Relaxed point defects in SePSClZn4 (I-4)

Each is one defect in a periodic cell, named by the atoms that it adds and removes. Nearby atoms may have rearranged, and its site needn't be the most stable one. Unless it was free, the lattice is the bulk crystal's, which may come from another functional.

One Cl vacancy (Cl5P6S6Se6Zn24, charge +1), relaxed in r2SCAN:
47
Lattice="2.8097 -8.4292 -5.4507 2.8097 8.4292 -5.4507 8.4292 -2.8097 5.4507" pbc="T T T"
S 5.566 -2.776 -8.169
S 5.609 2.813 -8.181
Zn 4.371 -4.188 -6.737
Zn 6.816 -1.416 -6.747
Zn 4.422 1.483 -6.702
P 5.612 -5.607 -5.462
Se 8.408 -2.792 -5.466
Se 2.821 -2.814 -5.446
P 5.588 -0.003 -5.438
P 5.632 5.615 -5.436
Zn 7.294 1.003 -4.388
Zn 3.942 4.606 -4.365
Zn 4.153 -6.818 -4.192
Zn 7.101 -4.436 -4.21
Zn 12.647 -4.36 -4.176
Zn 9.827 -1.239 -4.175
Zn 4.192 -1.259 -4.149
Cl 5.623 -8.432 -2.725
S 8.441 -5.61 -2.73
Cl 5.623 -2.828 -2.725
Cl 11.245 -2.806 -2.726
S 2.772 -0.047 -2.739
S 8.455 -0.039 -2.72
Cl 11.229 2.806 -2.715
Zn 9.692 -9.817 -1.285
Zn 7.241 -6.951 -1.26
Zn 3.992 -4.282 -1.263
Zn 1.571 -1.383 -1.256
Zn 7.209 -1.401 -1.284
Zn 9.647 1.376 -1.307
Zn 9.649 -4.277 -1.24
Zn 3.805 1.127 -1.077
Zn 7.427 4.499 -1.084
Se 11.231 -11.228 -0.002
P 8.429 -8.428 -0.006
Se 5.624 -5.601 -0.002
P 8.434 -2.816 -0.005
Se 5.625 -0.018 -0.014
Se 11.215 -0.005 -0.003
P 8.432 2.8 -0.016
Zn 9.889 -7.221 1.24
Zn 6.938 1.629 1.226
Zn 7.002 -4.023 1.272
Zn 4.255 -1.589 1.286
Zn 9.859 -1.595 1.271
S 5.668 -2.76 2.713
Cl 8.448 0.013 2.701

One Cl vacancy (Cl5P6S6Se6Zn24, charge -1), relaxed in r2SCAN:
47
Lattice="2.8097 -8.4292 -5.4507 2.8097 8.4292 -5.4507 8.4292 -2.8097 5.4507" pbc="T T T"
S 5.772 -2.874 -8.181
Zn 4.413 1.43 -6.75
Zn 6.827 -1.423 -6.696
Zn 4.511 -4.071 -6.642
P 5.748 -5.689 -5.654
Se 8.421 -2.786 -5.41
P 5.612 0.02 -5.417
P 11.221 -0.006 -5.425
Se 8.291 2.736 -5.325
P 5.58 5.455 -5.342
Zn 4.276 -6.833 -4.317
Zn 4.059 -1.172 -4.267
Zn 12.82 -4.512 -4.178
Zn 7.019 -4.447 -4.229
Zn 9.632 -1.058 -4.187
Zn 4.498 3.895 -3.886
Zn 6.472 1.51 -3.828
S 2.875 -5.66 -2.791
Cl 5.589 -2.928 -2.76
Cl 5.617 -8.407 -2.722
S 8.352 -5.645 -2.717
Cl 11.223 -2.831 -2.733
S 2.824 -0.019 -2.691
S 8.273 0.123 -2.722
Cl 11.237 2.761 -2.707
Zn 4.377 1.787 -1.887
Zn 9.688 -9.818 -1.289
Zn 4.05 -4.269 -1.274
Zn 9.628 -4.253 -1.348
Zn 9.614 1.352 -1.258
Zn 7.143 -6.961 -1.175
Zn 1.676 -1.409 -1.164
Zn 7.256 -1.257 -1.171
Zn 7.402 4.468 -1.092
Se 5.534 0.077 -0.121
Se 11.197 -5.64 -0.044
P 8.398 -2.853 -0.026
Se 0.009 -0.019 -0.013
Se 11.237 -0.025 -0.008
P 8.43 2.806 0.054
Zn 4.273 -1.608 1.137
Zn 6.897 -4.051 1.202
Zn 9.936 -1.718 1.206
Zn 6.893 1.58 1.243
Zn 9.881 -7.234 1.283
S 5.641 -2.746 2.705
Cl 8.351 -0.012 2.7

One Cl vacancy (Cl5P6S6Se6Zn24, charge -2, atomic moments summing to 0.6 μB), relaxed in r2SCAN:
47
Lattice="2.8097 -8.4292 -5.4507 2.8097 8.4292 -5.4507 8.4292 -2.8097 5.4507" pbc="T T T"
S 5.683 -2.734 -8.098
Zn 4.493 -4 -6.578
Zn 4.458 1.447 -6.636
Zn 6.801 -1.412 -6.485
Se 8.503 -2.893 -5.569
P 5.653 -5.625 -5.516
Se 2.835 2.787 -5.383
Se 8.406 2.771 -5.445
P 5.541 5.444 -5.282
P 5.706 0.163 -5.214
Zn 7.106 -4.395 -4.258
Zn 9.623 -1.133 -4.326
Zn 4.226 -6.853 -4.226
Zn 12.701 -4.463 -4.183
Zn 4.105 -1.087 -4.179
Zn 6.774 1.734 -3.678
Zn 4.419 3.962 -3.702
S 8.434 -5.636 -2.758
Cl 5.619 -8.344 -2.72
S 2.825 -5.654 -2.743
Cl 5.585 -2.873 -2.727
Cl 11.311 -2.872 -2.683
S 8.404 0.052 -2.745
S 2.765 0.011 -2.638
Zn 4.121 1.949 -1.857
Zn 7.158 3.681 -1.856
Zn 9.621 -9.929 -1.305
Zn 7.205 -6.979 -1.274
Zn 9.653 -4.244 -1.347
Zn 4.011 -4.271 -1.241
Zn 1.626 -1.455 -1.151
Zn 7.242 -1.245 -1.221
Zn 9.632 1.258 -1.176
Se 5.514 0.087 -0.165
P 8.436 -2.802 -0.071
P 8.438 -8.447 -0.023
Se 11.2 -5.572 0.042
P 8.412 2.812 -0.046
Se 11.232 5.598 -0.001
Zn 6.9 -3.96 1.11
Zn 4.345 -1.656 1.086
Zn 6.939 1.556 1.168
Zn 9.846 -7.225 1.303
Zn 9.884 -1.66 1.26
Cl 8.494 -5.669 2.727
S 5.613 -2.84 2.67
Cl 8.363 -0.048 2.674

One S vacancy (Cl6P6S5Se6Zn24, charge +2), relaxed in r2SCAN:
47
Lattice="2.8097 -8.4292 -5.4507 2.8097 8.4292 -5.4507 8.4292 -2.8097 5.4507" pbc="T T T"
S 5.628 -2.919 -8.176
Cl 8.449 -0.043 -8.16
Zn 4.344 -4.244 -6.728
Zn 6.748 -1.584 -6.676
Zn 3.953 1.06 -6.479
P 5.652 0.005 -5.497
P 5.588 5.628 -5.471
P 5.628 -5.588 -5.419
Se 2.852 -2.757 -5.446
Se 8.427 -2.813 -5.441
P 11.242 -0.05 -5.411
Zn 4.551 -7.267 -4.445
Zn 12.765 -4.538 -4.204
Zn 7.143 -4.45 -4.185
Zn 4.202 -1.154 -4.151
Zn 9.675 -1.145 -4.201
Zn 6.994 1.299 -4.187
Zn 4.221 4.331 -4.19
Cl 11.192 -2.837 -2.751
S 8.351 0.042 -2.754
Cl 5.624 2.82 -2.759
S 8.447 -5.635 -2.708
Cl 5.652 -2.78 -2.725
S 2.826 0.043 -2.722
Zn 9.69 -9.851 -1.271
Zn 7.266 -7.02 -1.287
Zn 9.638 -4.232 -1.288
Zn 1.62 -1.336 -1.316
Zn 9.54 1.325 -1.27
Zn 4.051 1.412 -1.275
Zn 7.249 -1.289 -1.216
Zn 7.272 4.326 -1.228
Zn 4.46 -3.89 -0.995
Se 5.677 -5.653 -0.003
P 8.433 -2.796 -0.003
Se 5.596 0.018 0.006
Se 11.189 0.027 -0.03
P 8.42 2.812 -0.002
Se 11.22 5.565 0.007
Zn 9.525 -6.793 0.997
Zn 6.951 1.618 1.236
Zn 6.968 -3.969 1.27
Zn 4.26 -1.596 1.262
Zn 9.854 -1.581 1.289
Cl 8.433 -5.569 2.716
S 5.628 -2.771 2.734
Cl 8.433 -0.019 2.766

One S vacancy (Cl6P6S5Se6Zn24, charge -2), relaxed in r2SCAN:
47
Lattice="2.8097 -8.4292 -5.4507 2.8097 8.4292 -5.4507 8.4292 -2.8097 5.4507" pbc="T T T"
S 5.66 -2.748 -8.244
Zn 4.455 1.722 -6.976
Zn 6.863 -1.301 -6.832
Zn 4.508 -3.961 -6.639
P 5.581 0.182 -5.635
Se 8.388 -2.784 -5.54
Se 2.903 -8.362 -5.369
P 5.559 -5.584 -5.441
Se 2.785 -2.874 -5.363
Se 8.458 2.795 -5.408
Zn 4.059 -1.05 -4.44
Zn 12.727 -4.389 -4.341
Zn 9.794 -1.258 -4.256
Zn 7.079 -4.366 -4.222
Zn 7.079 1.177 -4.228
Zn 4.171 4.412 -4.247
Zn 4.225 -5.599 -3.564
Zn 12.601 0.101 -3.549
Cl 5.837 -2.568 -2.882
Cl 11.053 -2.985 -2.804
S 8.454 -0.007 -2.759
Cl 5.783 -8.553 -2.713
S 8.391 -5.634 -2.722
S 2.783 -0.011 -2.729
Cl 5.591 2.779 -2.704
S 8.422 5.564 -2.741
Cl 11.164 2.839 -2.642
Zn 4.006 -4.43 -1.524
Zn 7.241 -1.385 -1.304
Zn 9.637 1.361 -1.261
Zn 7.194 4.236 -1.278
Zn 9.67 -10.014 -1.23
Zn 7.27 -6.977 -1.175
Zn 9.677 -4.317 -1.229
Zn 1.549 -1.393 -1.217
Zn 3.917 1.289 -1.175
P 2.862 -2.946 -0.14
P 8.52 -8.478 0.002
P 8.432 -2.835 0.002
Se 5.6 -0.034 -0.014
P 8.379 2.776 0
Se 11.185 -0.003 0.058
Zn 4.251 -1.705 1.204
Zn 7.023 -4.07 1.3
Zn 9.823 -1.587 1.303
Zn 6.948 1.555 1.29
Cl 8.355 -0.038 2.688

One S vacancy (Cl6P6S5Se6Zn24, charge -1, atomic moments summing to 0.6 μB), relaxed in r2SCAN:
47
Lattice="2.8097 -8.4292 -5.4507 2.8097 8.4292 -5.4507 8.4292 -2.8097 5.4507" pbc="T T T"
S 5.633 -2.828 -8.21
Cl 8.568 -0.133 -8.15
Zn 4.457 1.74 -7.102
Zn 6.846 -1.361 -6.818
Zn 4.449 -4.068 -6.624
P 5.548 0.18 -5.708
Se 8.377 -2.792 -5.49
P 11.318 -0.054 -5.371
Se 2.927 -8.333 -5.278
P 5.535 -5.616 -5.339
Se 2.757 -2.926 -5.283
Zn 4.056 -1.045 -4.439
Zn 12.741 -4.404 -4.28
Zn 7.029 1.203 -4.29
Zn 4.178 4.392 -4.258
Zn 7.076 -4.389 -4.179
Zn 9.77 -1.257 -4.2
Zn 4.017 -6.064 -3.633
Cl 5.736 -2.691 -2.812
S 8.387 0.023 -2.786
S 8.431 -5.646 -2.71
Cl 11.149 -2.897 -2.741
S 2.793 0.028 -2.741
Cl 5.575 2.819 -2.726
Cl 11.197 2.836 -2.679
S 8.447 5.589 -2.708
Zn 3.996 -4.468 -1.565
Zn 7.227 -1.38 -1.316
Zn 9.613 1.385 -1.303
Zn 7.179 4.253 -1.265
Zn 9.687 -9.99 -1.168
Zn 7.312 -7 -1.175
Zn 9.657 -4.353 -1.189
Zn 1.596 -1.33 -1.192
Zn 3.893 1.278 -1.119
P 2.865 -2.948 -0.165
Se 11.225 0.01 -0.081
Se 5.644 -5.629 -0.028
P 8.44 -2.817 -0.012
Se 5.621 -0.025 0
P 8.402 2.805 -0.002
Zn 4.282 -1.716 1.19
Zn 9.868 -1.555 1.242
Zn 7.008 -4.036 1.278
Zn 6.991 1.566 1.29
Zn 9.966 -7.807 1.744
Cl 8.443 -0.009 2.701

One S vacancy (Cl6P6S5Se6Zn24, charge -3, atomic moments summing to 0.5 μB), relaxed in r2SCAN:
47
Lattice="2.8097 -8.4292 -5.4507 2.8097 8.4292 -5.4507 8.4292 -2.8097 5.4507" pbc="T T T"
S 5.647 -2.697 -8.231
Zn 4.613 1.863 -6.868
Zn 6.881 -1.285 -6.805
Zn 4.529 -3.961 -6.641
P 5.603 0.165 -5.573
P 5.621 -5.587 -5.482
Se 8.401 -2.786 -5.528
Se 2.869 -8.35 -5.4
Se 2.789 -2.855 -5.4
Se 8.436 2.807 -5.416
Zn 4.071 -1.075 -4.429
Zn 12.699 -4.352 -4.327
Zn 7.078 -4.366 -4.206
Zn 9.817 -1.26 -4.236
Zn 7.127 1.168 -4.208
Zn 4.143 4.48 -4.249
Zn 4.073 -5.535 -3.753
Zn 12.806 -0.082 -3.623
Cl 5.867 -2.606 -2.867
Cl 11.024 -2.994 -2.818
S 8.411 5.569 -2.753
Cl 5.784 -8.551 -2.706
S 8.381 -5.654 -2.721
S 2.79 -0.025 -2.73
S 8.484 -0.009 -2.731
Cl 5.629 2.81 -2.718
Cl 11.13 2.859 -2.627
Zn 3.776 -4.604 -1.55
Zn 7.252 -1.408 -1.312
Zn 7.185 4.234 -1.29
Zn 9.616 -9.981 -1.234
Zn 9.671 -4.316 -1.249
Zn 1.526 -1.388 -1.204
Zn 3.96 1.283 -1.215
Zn 9.663 1.362 -1.236
Zn 7.245 -6.983 -1.15
P 2.853 -2.935 -0.15
P 8.516 -8.45 0.04
P 8.434 -2.846 0.012
Se 5.616 -0.051 -0.022
P 8.377 2.782 0.002
Se 11.175 0.009 0.122
Zn 4.222 -1.7 1.2
Zn 7.016 -4.093 1.299
Zn 9.827 -1.595 1.312
Zn 6.946 1.554 1.29
Cl 8.33 -0.026 2.693

One Se vacancy (Cl6P6S6Se5Zn24, charge +2), relaxed in r2SCAN:
47
Lattice="2.8097 -8.4292 -5.4507 2.8097 8.4292 -5.4507 8.4292 -2.8097 5.4507" pbc="T T T"
S 5.623 -2.825 -8.127
Cl 8.431 0.025 -8.137
S 5.616 2.815 -8.112
Zn 4.415 -4.151 -6.624
Zn 6.803 -1.454 -6.649
Zn 4.429 1.455 -6.638
P 5.615 -5.681 -5.477
Se 2.811 -2.793 -5.45
Se 8.412 -2.82 -5.448
P 5.636 0.012 -5.404
P 11.277 -0.036 -5.39
Se 2.801 2.8 -5.435
Se 8.432 2.807 -5.434
P 5.563 5.634 -5.381
Zn 7.061 -4.425 -4.204
Zn 4.186 -1.211 -4.183
Zn 9.727 -1.209 -4.22
Zn 7.088 1.221 -4.159
Zn 4.131 4.36 -4.158
Zn 4.515 -6.59 -3.77
Zn 12.35 -4.687 -3.819
S 8.432 -5.643 -2.75
Cl 11.3 -2.853 -2.727
Cl 5.596 -2.838 -2.729
S 2.785 0.004 -2.744
S 8.456 0.016 -2.724
Cl 5.609 2.828 -2.713
Zn 9.389 -9.524 -1.669
Zn 1.832 -1.711 -1.639
Zn 9.612 -4.292 -1.274
Zn 7.231 -1.37 -1.321
Zn 4.043 1.308 -1.271
Zn 7.186 4.314 -1.284
Zn 7.298 -6.927 -1.169
Zn 4.021 -4.24 -1.179
Zn 9.664 1.323 -1.241
P 8.425 -2.815 -0.054
Se 5.642 -0.009 -0.051
P 8.451 2.849 -0.089
Zn 9.974 -7.245 1.23
Zn 6.948 -3.971 1.184
Zn 4.28 -1.562 1.186
Zn 9.883 -1.645 1.197
Zn 6.942 1.654 1.151
Cl 8.486 -5.608 2.688
S 5.601 -2.8 2.673
Cl 8.398 -0.022 2.691

One Se vacancy (Cl6P6S6Se5Zn24, charge -2), relaxed in r2SCAN:
47
Lattice="2.8097 -8.4292 -5.4507 2.8097 8.4292 -5.4507 8.4292 -2.8097 5.4507" pbc="T T T"
S 5.567 -2.58 -8.374
Cl 8.591 -0.12 -8.039
Zn 4.45 -3.975 -6.857
Zn 6.851 -1.468 -6.756
Zn 4.439 1.447 -6.778
Zn 12.395 -2.151 -5.986
P 5.622 -5.416 -5.526
Se 8.465 -2.831 -5.476
P 5.596 -0.036 -5.475
Zn 12.764 -4.124 -4.68
Zn 4.216 -7.067 -4.637
Zn 4.058 4.535 -4.327
Zn 7.109 -4.389 -4.177
Zn 9.824 -1.205 -4.181
Zn 4.066 -1.114 -4.166
Zn 7.066 1.191 -4.243
S 2.918 -5.781 -2.867
S 8.366 -0.056 -2.751
Cl 11.124 2.653 -2.817
Cl 5.643 2.786 -2.788
S 8.428 -5.63 -2.698
Cl 5.617 -2.783 -2.696
S 2.775 0.065 -2.656
S 8.458 5.542 -2.665
Cl 11.094 -2.744 -2.619
Zn 3.945 -4.304 -1.355
Zn 9.628 1.333 -1.348
Zn 4.003 1.485 -1.286
Zn 7.227 4.137 -1.291
Zn 7.283 -7.084 -1.242
Zn 9.592 -4.225 -1.222
Zn 7.172 -1.337 -1.188
Zn 1.728 -0.667 -0.427
Se 5.614 -5.647 -0.069
P 2.767 -2.761 -0.107
Se 11.251 -0.013 -0.056
P 8.552 -8.547 -0.028
Se 11.215 -5.583 0.011
Se 5.532 0.012 0.049
P 8.425 2.703 0.005
P 8.388 -2.795 0.079
Zn 9.943 -7.295 1.247
Zn 6.965 -4.099 1.314
Zn 4.27 -1.747 1.312
Zn 9.873 -1.551 1.313
Zn 7.003 1.531 1.315
Cl 8.57 0.123 2.717

One Se vacancy (Cl6P6S6Se5Zn24, charge -1, atomic moments summing to 0.6 μB), relaxed in r2SCAN:
47
Lattice="2.8097 -8.4292 -5.4507 2.8097 8.4292 -5.4507 8.4292 -2.8097 5.4507" pbc="T T T"
S 5.573 -2.617 -8.32
Cl 8.53 -0.1 -8.093
Zn 4.409 -4.055 -6.847
Zn 4.429 1.451 -6.755
Zn 6.82 -1.462 -6.707
Zn 12.417 -2.134 -6.103
P 5.576 -5.54 -5.527
P 11.334 -0.172 -5.465
Se 8.398 -2.86 -5.445
P 5.575 -0.022 -5.437
Zn 4.053 -7.057 -4.59
Zn 12.88 -4.12 -4.592
Zn 4.074 4.546 -4.312
Zn 7.042 -4.46 -4.159
Zn 4.053 -1.151 -4.156
Zn 9.779 -1.239 -4.164
Zn 7.076 1.198 -4.234
S 2.884 -5.751 -2.842
Cl 11.165 2.661 -2.815
Cl 5.642 2.809 -2.767
S 8.443 -5.647 -2.707
Cl 5.617 -2.8 -2.705
Cl 11.143 -2.767 -2.661
S 8.383 -0.03 -2.735
S 8.495 5.529 -2.677
S 2.758 0.063 -2.639
Zn 3.974 -4.253 -1.355
Zn 7.29 -7.121 -1.277
Zn 4.063 1.447 -1.289
Zn 9.648 1.372 -1.347
Zn 7.172 4.193 -1.302
Zn 9.603 -4.235 -1.228
Zn 7.191 -1.332 -1.198
Zn 1.662 -0.709 -0.562
Se 5.623 -5.658 -0.085
P 2.801 -2.716 -0.054
Se 11.211 -5.617 0.009
Se 11.25 0.011 -0.044
P 8.485 2.832 -0.026
P 8.409 -2.792 0.06
Se 5.61 0.053 0.057
Zn 9.896 -7.296 1.25
Zn 7.003 -4.125 1.279
Zn 4.328 -1.671 1.326
Zn 9.868 -1.538 1.308
Zn 7.085 1.613 1.302
Cl 8.542 0.118 2.691

One P vacancy (Cl6P5S6Se6Zn24, charge +3), relaxed in r2SCAN:
47
Lattice="2.8097 -8.4292 -5.4507 2.8097 8.4292 -5.4507 8.4292 -2.8097 5.4507" pbc="T T T"
S 5.595 -2.815 -8.216
Cl 8.374 -0.009 -8.172
Zn 3.892 1.817 -7.258
Zn 7.335 -1.822 -7.23
Zn 4.449 -4.229 -6.75
Se 2.862 -2.781 -5.552
P 5.638 -5.639 -5.459
Se 8.402 2.785 -5.496
Se 8.406 -2.775 -5.382
Se 2.807 2.74 -5.406
Zn 4.138 -6.847 -4.276
Zn 12.735 -4.402 -4.277
Zn 9.733 -1.077 -4.271
Zn 4.122 4.435 -4.292
Zn 7.082 -4.468 -4.199
Zn 3.825 -1.706 -3.712
Zn 7.417 1.724 -3.66
S 2.831 -5.621 -2.771
Cl 11.25 -2.779 -2.753
S 8.441 -5.596 -2.718
Cl 5.607 -2.775 -2.726
S 2.833 0.022 -2.716
S 8.425 -0.015 -2.686
Cl 5.617 2.773 -2.724
Cl 11.257 2.777 -2.732
S 8.426 5.602 -2.718
Zn 9.647 -9.859 -1.318
Zn 1.565 -1.335 -1.26
Zn 7.284 -6.945 -1.247
Zn 3.921 -4.329 -1.184
Zn 9.597 -4.244 -1.24
Zn 7.214 -1.324 -1.178
Zn 4.044 1.304 -1.195
Zn 9.666 1.356 -1.203
Zn 7.302 4.358 -1.136
P 8.47 -8.414 -0.024
P 2.799 -2.78 -0.013
P 8.397 -2.828 0.015
P 8.425 2.791 0.03
Se 5.638 0.009 0.053
Zn 9.911 -7.161 1.194
Zn 4.342 -1.658 1.209
Zn 6.956 -4.038 1.27
Zn 9.817 -1.651 1.301
Zn 6.996 1.591 1.316
Cl 8.481 -0.005 2.726
Se 8.408 -2.793 5.402

One P vacancy (Cl6P5S6Se6Zn24, charge -3), relaxed in r2SCAN:
47
Lattice="2.8097 -8.4292 -5.4507 2.8097 8.4292 -5.4507 8.4292 -2.8097 5.4507" pbc="T T T"
S 5.613 -2.646 -8.143
S 5.571 2.738 -8.111
Zn 6.594 -0.71 -6.714
Zn 4.589 0.804 -6.653
Zn 4.535 -3.941 -6.575
Se 8.329 -2.758 -5.51
P 5.613 5.603 -5.453
P 5.621 -5.57 -5.415
Se 2.859 2.828 -5.431
Se 2.948 -2.654 -5.287
Se 8.308 2.624 -5.323
Zn 4.432 -0.328 -4.451
Zn 6.838 0.299 -4.472
Zn 9.783 -1.258 -4.257
Zn 4.108 -6.75 -4.197
Zn 12.643 -4.453 -4.226
Zn 7.117 -4.374 -4.142
Zn 4.1 4.478 -4.124
Cl 5.888 -8.297 -2.938
Cl 11.048 -2.98 -2.92
S 8.47 -5.639 -2.687
S 8.498 -0.113 -2.706
S 2.761 0.099 -2.686
S 8.395 5.602 -2.732
Cl 5.756 -3.013 -2.57
Cl 5.49 2.953 -2.647
Zn 9.614 -9.884 -1.284
Zn 7.281 -1.472 -1.294
Zn 1.629 -1.347 -1.282
Zn 4.013 1.439 -1.275
Zn 7.187 -6.955 -1.22
Zn 4.004 -4.389 -1.181
Zn 9.721 -4.313 -1.197
Zn 9.641 1.268 -1.224
Zn 7.101 4.273 -1.233
Se 5.665 -0.01 -0.101
P 8.396 2.783 -0.07
P 8.469 -8.404 0.012
Se 11.224 5.617 -0.011
P 8.443 -2.883 0.064
Zn 10.026 -7.217 1.226
Zn 6.885 -4.109 1.214
Zn 4.297 -1.584 1.193
Zn 9.897 -1.559 1.233
Zn 6.973 1.582 1.255
Cl 8.458 -5.616 2.741
Cl 8.357 0.028 2.717

One P vacancy (Cl6P5S6Se6Zn24, charge +1), relaxed in r2SCAN:
47
Lattice="2.8097 -8.4292 -5.4507 2.8097 8.4292 -5.4507 8.4292 -2.8097 5.4507" pbc="T T T"
S 5.608 -2.81 -8.214
Cl 8.363 -0.053 -8.164
Zn 7.269 -1.785 -7.122
Zn 4.006 1.778 -7.099
Zn 4.484 -4.063 -6.578
P 5.613 5.577 -5.479
P 5.657 -5.59 -5.387
Se 8.225 2.554 -5.352
Se 8.436 -2.77 -5.348
Se 3.05 -2.553 -5.341
Zn 4.117 -6.829 -4.29
Zn 12.727 -4.394 -4.275
Zn 9.746 -0.981 -4.274
Zn 4.55 -0.632 -4.339
Zn 6.62 0.764 -4.289
Zn 4.17 4.341 -4.226
Zn 7.024 -4.388 -4.025
S 2.855 -5.617 -2.743
S 8.467 -5.608 -2.66
Cl 11.381 -2.801 -2.696
S 8.325 -0.043 -2.734
S 2.891 0.065 -2.739
Cl 11.238 2.752 -2.716
Cl 5.544 2.862 -2.72
S 8.387 5.601 -2.712
Cl 5.678 -2.897 -2.635
Zn 9.642 -9.858 -1.314
Zn 1.698 -1.35 -1.321
Zn 9.534 1.345 -1.289
Zn 4.085 -4.313 -1.208
Zn 7.209 -1.454 -1.238
Zn 4.038 1.421 -1.238
Zn 7.203 4.262 -1.228
Zn 7.259 -6.875 -1.132
Zn 9.671 -4.321 -1.127
P 8.558 -8.348 0.014
Se 11.134 -0.059 0.039
Se 5.623 -0.006 -0.01
P 8.393 2.797 0.036
P 8.346 -2.922 0.077
Zn 10.021 -7.04 1.233
Zn 4.315 -1.661 1.173
Zn 6.839 -4.175 1.272
Zn 6.956 1.56 1.305
Zn 9.762 -1.698 1.364
Cl 8.448 0.021 2.761
Se 8.45 -2.824 5.354

One P vacancy (Cl6P5S6Se6Zn24, charge -1), relaxed in r2SCAN:
47
Lattice="2.8097 -8.4292 -5.4507 2.8097 8.4292 -5.4507 8.4292 -2.8097 5.4507" pbc="T T T"
S 5.629 -2.513 -7.998
S 5.534 2.565 -7.981
Zn 4.53 -4.007 -6.581
Zn 6.832 -1.107 -6.433
Zn 4.342 1.159 -6.377
Se 8.397 -2.872 -5.456
P 5.6 -5.615 -5.393
P 11.25 -0.035 -5.425
Se 8.447 2.764 -5.438
Se 2.821 -2.841 -5.312
Se 2.811 2.967 -5.346
Zn 3.8 -0.603 -4.858
Zn 7.392 0.599 -4.855
Zn 4.122 -6.827 -4.159
Zn 12.669 -4.395 -4.205
Zn 9.807 -1.329 -4.198
Zn 7.048 -4.4 -4.096
Zn 4.134 4.597 -4.031
Cl 5.78 -8.369 -2.846
Cl 11.143 -2.919 -2.828
S 8.425 -0.067 -2.79
S 2.834 0.086 -2.77
S 8.48 -5.66 -2.729
Cl 5.74 -2.878 -2.687
Cl 5.487 2.951 -2.699
S 8.415 5.615 -2.74
Zn 9.635 -9.906 -1.263
Zn 7.264 -7 -1.283
Zn 7.223 -1.463 -1.346
Zn 1.685 -1.326 -1.322
Zn 9.618 1.313 -1.319
Zn 4.029 1.433 -1.28
Zn 7.159 4.221 -1.3
Zn 9.64 -4.348 -1.202
Zn 3.924 -4.398 -1.146
Se 5.655 0.001 -0.097
P 8.448 2.8 -0.057
P 2.806 -2.792 0.008
P 8.484 -2.803 0.022
Se 0.026 -0.018 -0.037
Zn 6.971 -3.997 1.24
Zn 4.317 -1.572 1.195
Zn 6.992 1.582 1.201
Zn 9.842 -1.459 1.303
Zn 9.89 -7.343 1.391
Cl 8.482 -5.639 2.713
Cl 8.394 0.023 2.724

One P vacancy (Cl6P5S6Se6Zn24, charge +2, atomic moments summing to 0.5 μB), relaxed in r2SCAN:
47
Lattice="2.8097 -8.4292 -5.4507 2.8097 8.4292 -5.4507 8.4292 -2.8097 5.4507" pbc="T T T"
S 5.542 -2.795 -8.208
Zn 7.46 -1.952 -7.388
Zn 4.434 -4.213 -6.736
P 5.645 -5.623 -5.459
Se 2.869 -2.762 -5.539
Se 8.411 -2.763 -5.385
Se 2.833 2.75 -5.379
Zn 4.176 -6.853 -4.258
Zn 12.699 -4.387 -4.271
Zn 7.074 -4.434 -4.179
Zn 9.769 -1.099 -4.245
Zn 4.143 4.442 -4.215
Zn 7.434 1.719 -3.659
Zn 3.707 -1.852 -3.528
S 2.835 -5.632 -2.786
Cl 5.576 -8.383 -2.73
S 8.444 -5.616 -2.733
Cl 5.699 -2.789 -2.722
Cl 11.256 -2.847 -2.748
S 2.82 0.044 -2.7
S 8.442 -0.023 -2.683
Cl 5.614 2.784 -2.732
Cl 11.235 2.782 -2.743
S 8.43 5.608 -2.724
Zn 12.217 -0.907 -1.903
Zn 9.642 -9.852 -1.316
Zn 9.606 -4.257 -1.267
Zn 1.552 -1.327 -1.261
Zn 7.272 -6.943 -1.246
Zn 3.9 -4.301 -1.224
Zn 7.224 -1.331 -1.175
Zn 4.048 1.324 -1.204
Zn 9.694 1.338 -1.195
Zn 7.289 4.364 -1.145
Se 5.576 -5.625 -0.057
P 8.471 -8.403 -0.015
P 2.783 -2.775 -0.006
P 8.421 -2.833 0.014
Se 5.63 0 0.048
P 8.425 2.786 -0.002
Zn 9.929 -7.147 1.19
Zn 4.309 -1.642 1.234
Zn 6.961 -4.031 1.263
Zn 9.835 -1.637 1.299
Zn 7.009 1.582 1.303
Cl 8.447 -0.011 2.722
Se 8.404 -2.782 5.413

One P vacancy (Cl6P5S6Se6Zn24, charge -2, atomic moments summing to 0.6 μB), relaxed in r2SCAN:
47
Lattice="2.8097 -8.4292 -5.4507 2.8097 8.4292 -5.4507 8.4292 -2.8097 5.4507" pbc="T T T"
S 5.618 -2.693 -8.187
S 5.605 2.753 -8.141
Zn 6.466 -0.832 -6.744
Zn 4.692 0.919 -6.708
Zn 4.556 -3.934 -6.565
Se 8.297 -2.657 -5.52
Se 2.886 2.724 -5.48
P 5.618 5.588 -5.462
P 5.645 -5.556 -5.408
Se 2.991 -2.581 -5.306
Se 8.263 2.55 -5.335
Zn 4.488 -0.421 -4.35
Zn 12.652 -4.442 -4.251
Zn 6.787 0.4 -4.326
Zn 4.145 -6.771 -4.213
Zn 9.828 -1.224 -4.244
Zn 4.126 4.413 -4.165
Zn 7.11 -4.317 -4.137
Cl 5.809 -8.335 -2.871
Cl 11.114 -2.933 -2.879
S 8.456 -5.623 -2.704
S 8.488 -0.131 -2.694
S 2.778 0.101 -2.707
Cl 11.261 2.792 -2.715
S 8.391 5.608 -2.723
Cl 5.737 -3 -2.562
Cl 5.492 2.95 -2.65
Zn 9.645 -9.866 -1.306
Zn 7.246 -1.472 -1.26
Zn 1.646 -1.36 -1.292
Zn 4.013 1.44 -1.269
Zn 7.194 -6.968 -1.238
Zn 4.027 -4.38 -1.189
Zn 9.692 -4.298 -1.215
Zn 9.644 1.268 -1.227
Zn 7.075 4.302 -1.246
Se 5.638 -0.004 -0.075
P 8.382 2.796 -0.075
P 8.508 -8.383 0.002
P 8.391 -2.918 0.076
Zn 10.037 -7.169 1.227
Zn 6.838 -4.155 1.233
Zn 4.279 -1.593 1.209
Zn 9.843 -1.584 1.243
Zn 6.969 1.582 1.253
Cl 8.387 0.019 2.688
Se 8.433 -2.809 5.419
